Relaxed crystal structures

In32BiP31 (P-43m), relaxed in r2SCAN+rVV10:
{"group": "P-43m", "cell": {"a": 11.819}, "sites": [["Bi", "1a", 0, 0, 0], ["P", "1b", 0.5, 0.5, 0.5], ["P", "3c", 0, 0.5, 0.5], ["P", "3d", 0.5, 0, 0], ["P", "12i", 0.2537, 0.2537, -0.0003], ["P", "12i", 0.2502, 0.2502, 0.5002], ["In", "4e", 0.1364, 0.1364, 0.1364], ["In", "4e", 0.625, 0.625, 0.625], ["In", "12i", 0.1249, 0.1249, 0.6246], ["In", "12i", 0.3769, 0.3769, 0.1256]]}

In32P31I (P-43m), relaxed in r2SCAN+rVV10:
{"group": "P-43m", "cell": {"a": 11.854}, "sites": [["I", "1a", 0, 0, 0], ["P", "1b", 0.5, 0.5, 0.5], ["P", "3c", 0, 0.5, 0.5], ["P", "3d", 0.5, 0, 0], ["P", "12i", 0.2534, 0.2534, -0.0025], ["P", "12i", 0.2504, 0.2504, 0.4997], ["In", "4e", 0.149, 0.149, 0.149], ["In", "4e", 0.6249, 0.6249, 0.6249], ["In", "12i", 0.1253, 0.1253, 0.6228], ["In", "12i", 0.3768, 0.3768, 0.126]]}

CuIn31P31I (R3m), relaxed in r2SCAN+rVV10:
{"group": "R3m", "cell": {"a": 16.661, "c": 20.41}, "sites": [["I", "3a", 0, 0, 0.0063], ["Cu", "3a", 0, 0, 0.1495], ["P", "3a", 0, 0, 0.5002], ["P", "9b", -0.166, 0.166, 0.1666], ["P", "9b", 0.1657, -0.1657, 0.3328], ["P", "9b", 0.0772, -0.0772, 0.1647], ["P", "9b", -0.0837, 0.0837, 0.8307], ["P", "18c", 0.2519, -0.0016, 0.0019], ["P", "9b", -0.0829, 0.0829, 0.3336], ["P", "9b", 0.0834, -0.0834, 0.6667], ["P", "18c", 0.0831, 0.6673, 0.1667], ["In", "3a", 0, 0, 0.625], ["In", "9b", -0.1658, 0.1658, 0.2909], ["In", "9b", 0.1653, -0.1653, 0.4571], ["In", "9b", 0.0827, -0.0827, 0.2883], ["In", "9b", -0.0957, 0.0957, 0.9526], ["In", "18c", 0.2439, -0.0027, 0.1282], ["In", "9b", -0.0833, 0.0833, 0.4583], ["In", "9b", 0.0848, -0.0848, 0.7916], ["In", "18c", 0.085, 0.6685, 0.2916]]}

CuIn31P31I (R3m), relaxed in PBEsol:
{"group": "R3m", "cell": {"a": 16.638, "c": 20.378}, "sites": [["I", "3a", 0, 0, 0.008], ["Cu", "3a", 0, 0, 0.1473], ["P", "3a", 0, 0, 0.5002], ["P", "9b", -0.1658, 0.1658, 0.1665], ["P", "9b", 0.1657, -0.1657, 0.3328], ["P", "9b", 0.0768, -0.0768, 0.1646], ["P", "9b", -0.0836, 0.0836, 0.8307], ["P", "18c", 0.2519, -0.0017, 0.0021], ["P", "9b", -0.0829, 0.0829, 0.3335], ["P", "9b", 0.0834, -0.0834, 0.6668], ["P", "18c", 0.0832, 0.6674, 0.1667], ["In", "3a", 0, 0, 0.625], ["In", "9b", -0.1658, 0.1658, 0.2909], ["In", "9b", 0.1654, -0.1654, 0.4572], ["In", "9b", 0.0827, -0.0827, 0.2882], ["In", "9b", -0.0954, 0.0954, 0.9528], ["In", "18c", 0.2439, -0.0028, 0.1283], ["In", "9b", -0.0833, 0.0833, 0.4583], ["In", "9b", 0.0848, -0.0848, 0.7916], ["In", "18c", 0.0849, 0.6684, 0.2916]]}

AgIn31P31I (R3m), relaxed in r2SCAN+rVV10:
{"group": "R3m", "cell": {"a": 16.718, "c": 20.416}, "sites": [["I", "3a", 0, 0, 0.0014], ["Ag", "3a", 0, 0, 0.1512], ["P", "3a", 0, 0, 0.5], ["P", "9b", -0.166, 0.166, 0.1662], ["P", "9b", 0.1663, -0.1663, 0.3335], ["P", "9b", 0.0831, -0.0831, 0.1658], ["P", "9b", -0.0837, 0.0837, 0.831], ["P", "18c", 0.2526, -0.0016, 0.0014], ["P", "9b", -0.0828, 0.0828, 0.3329], ["P", "9b", 0.0832, -0.0832, 0.667], ["P", "18c", 0.0839, 0.6661, 0.1667], ["In", "3a", 0, 0, 0.625], ["In", "9b", -0.1657, 0.1657, 0.2907], ["In", "9b", 0.1657, -0.1657, 0.4575], ["In", "9b", 0.0836, -0.0836, 0.289], ["In", "9b", -0.0964, 0.0964, 0.9527], ["In", "18c", 0.2475, -0.0025, 0.1277], ["In", "9b", -0.0831, 0.0831, 0.4578], ["In", "9b", 0.0846, -0.0846, 0.792], ["In", "18c", 0.0857, 0.6687, 0.2916]]}

AuIn31P31I (R3m), relaxed in r2SCAN+rVV10:
{"group": "R3m", "cell": {"a": 16.704, "c": 20.434}, "sites": [["I", "3a", 0, 0, 0.0007], ["Au", "3a", 0, 0, 0.1571], ["P", "3a", 0, 0, 0.5001], ["P", "9b", -0.166, 0.166, 0.1663], ["P", "9b", 0.1662, -0.1662, 0.3334], ["P", "9b", 0.082, -0.082, 0.1661], ["P", "9b", -0.0838, 0.0838, 0.8306], ["P", "18c", 0.2524, -0.0015, 0.0014], ["P", "9b", -0.0829, 0.0829, 0.3333], ["P", "9b", 0.0833, -0.0833, 0.6668], ["P", "18c", 0.0837, 0.6664, 0.1666], ["In", "3a", 0, 0, 0.625], ["In", "9b", -0.1657, 0.1657, 0.2908], ["In", "9b", 0.1655, -0.1655, 0.4573], ["In", "9b", 0.0834, -0.0834, 0.2894], ["In", "9b", -0.0961, 0.0961, 0.9522], ["In", "18c", 0.2469, -0.0022, 0.1276], ["In", "9b", -0.0832, 0.0832, 0.458], ["In", "9b", 0.0846, -0.0846, 0.7917], ["In", "18c", 0.0854, 0.6686, 0.2915]]}

CuIn31P31At (R3m), relaxed in r2SCAN+rVV10:
{"group": "R3m", "cell": {"a": 16.669, "c": 20.428}, "sites": [["At", "3a", 0, 0, 0.0095], ["Cu", "3a", 0, 0, 0.1532], ["P", "3a", 0, 0, 0.5002], ["P", "9b", -0.166, 0.166, 0.1666], ["P", "9b", 0.1657, -0.1657, 0.3328], ["P", "9b", 0.0775, -0.0775, 0.1653], ["P", "9b", -0.0838, 0.0838, 0.8303], ["P", "18c", 0.2523, -0.0014, 0.0018], ["P", "9b", -0.083, 0.083, 0.3337], ["P", "9b", 0.0834, -0.0834, 0.6666], ["P", "18c", 0.0831, 0.6673, 0.1666], ["In", "3a", 0, 0, 0.625], ["In", "9b", -0.1659, 0.1659, 0.291], ["In", "9b", 0.1653, -0.1653, 0.457], ["In", "9b", 0.0828, -0.0828, 0.2887], ["In", "9b", -0.0962, 0.0962, 0.9519], ["In", "18c", 0.2441, -0.0025, 0.1281], ["In", "9b", -0.0834, 0.0834, 0.4583], ["In", "9b", 0.0848, -0.0848, 0.7914], ["In", "18c", 0.0852, 0.6687, 0.2915]]}

CuIn31P31I (R3m), no spin, relaxed in r2SCAN+rVV10:
{"group": "R3m", "cell": {"a": 16.665, "c": 20.411}, "sites": [["I", "3a", 0, 0, 0], ["In", "3a", 0, 0, 0.1475], ["P", "3a", 0, 0, 0.5117], ["P", "9b", -0.1673, 0.1673, 0.1664], ["P", "9b", 0.1673, -0.1673, 0.3329], ["P", "9b", 0.0854, -0.0854, 0.1681], ["P", "9b", -0.0832, 0.0832, 0.8297], ["P", "18c", 0.254, -0.0008, 0.0006], ["P", "9b", -0.0831, 0.0831, 0.3345], ["P", "9b", 0.0753, -0.0753, 0.6626], ["P", "18c", 0.0847, 0.6669, 0.1671], ["Cu", "3a", 0, 0, 0.6246], ["In", "9b", -0.1659, 0.1659, 0.2909], ["In", "9b", 0.1656, -0.1656, 0.4571], ["In", "9b", 0.0841, -0.0841, 0.2939], ["In", "9b", -0.0987, 0.0987, 0.9502], ["In", "18c", 0.2526, 0.0009, 0.1259], ["In", "9b", -0.0798, 0.0798, 0.4606], ["In", "9b", 0.0839, -0.0839, 0.7857], ["In", "18c", 0.0901, 0.6656, 0.2927]]}

CdIn31P31Te (R3m), relaxed in r2SCAN+rVV10:
{"group": "R3m", "cell": {"a": 16.703, "c": 20.461}, "sites": [["Te", "3a", 0, 0, 0], ["In", "3a", 0, 0, 0.1391], ["P", "3a", 0, 0, 0.5], ["P", "9b", -0.1666, 0.1666, 0.167], ["P", "9b", 0.1669, -0.1669, 0.3332], ["P", "9b", 0.0848, -0.0848, 0.1682], ["P", "9b", -0.0837, 0.0837, 0.8308], ["P", "18c", 0.2521, -0.0012, 0.0005], ["P", "9b", -0.0834, 0.0834, 0.3332], ["P", "9b", 0.0832, -0.0832, 0.6665], ["P", "18c", 0.084, 0.6669, 0.1669], ["Cd", "3a", 0, 0, 0.6247], ["In", "9b", -0.1663, 0.1663, 0.2912], ["In", "9b", 0.1659, -0.1659, 0.4575], ["In", "9b", 0.0838, -0.0838, 0.2932], ["In", "9b", -0.0928, 0.0928, 0.9534], ["In", "18c", 0.2512, 0.0004, 0.1256], ["In", "9b", -0.0822, 0.0822, 0.4583], ["In", "9b", 0.0842, -0.0842, 0.7899], ["In", "18c", 0.0855, 0.6667, 0.2922]]}

CuIn31P31At (Cm), relaxed in r2SCAN+rVV10:
{"group": "Cm", "cell": {"a": 16.67, "b": 16.668, "c": 11.789, "beta": 90.03}, "sites": [["At", "2a", -0.0004, 0, -0.0005], ["P", "2a", 0.2534, 0, 0.9959], ["P", "2a", 0.5, 0, -0.0003], ["P", "2a", 0.7466, 0, 0.9976], ["P", "4b", 0.0001, 0.2526, 0.0014], ["P", "4b", 0.2499, 0.2489, -0.001], ["P", "4b", 0.1258, 0.1278, 0.2555], ["P", "4b", 0.3744, 0.1246, 0.2515], ["P", "4b", 0.625, 0.125, 0.2507], ["P", "4b", 0.8753, 0.1281, 0.2553], ["P", "2a", 0.0122, 0, 0.5124], ["P", "2a", 0.2392, 0, 0.5122], ["P", "2a", 0.4993, 0, 0.501], ["P", "2a", 0.7511, 0, 0.5014], ["P", "4b", 0.0009, 0.2495, 0.5001], ["P", "4b", 0.25, 0.2491, 0.5002], ["P", "4b", 0.1277, 0.1138, 0.7344], ["P", "4b", 0.3745, 0.1242, 0.7496], ["P", "4b", 0.6252, 0.126, 0.749], ["P", "4b", 0.8736, 0.1252, 0.7467], ["In", "2a", 0.1492, 0, 0.1489], ["In", "2a", 0.3767, 0, 0.1256], ["In", "2a", 0.6227, 0, 0.1261], ["In", "2a", 0.8515, 0, 0.15], ["In", "4b", 0.1263, 0.2503, 0.1251], ["In", "4b", 0.3737, 0.2487, 0.125], ["In", "4b", 0.0009, 0.1198, 0.3834], ["In", "4b", 0.2513, 0.1206, 0.3832], ["In", "4b", 0.4998, 0.1251, 0.3762], ["In", "4b", 0.7487, 0.1261, 0.3787], ["Cu", "2a", 0.1254, 0, 0.6232], ["In", "2a", 0.3703, 0, 0.6206], ["In", "2a", 0.625, 0, 0.6249], ["In", "2a", 0.8812, 0, 0.6189], ["In", "4b", 0.1263, 0.2462, 0.6264], ["In", "4b", 0.3748, 0.2484, 0.623], ["In", "4b", 0.0058, 0.1487, 0.8456], ["In", "4b", 0.246, 0.1259, 0.8691], ["In", "4b", 0.4998, 0.1231, 0.8732], ["In", "4b", 0.7498, 0.1268, 0.8743]]}
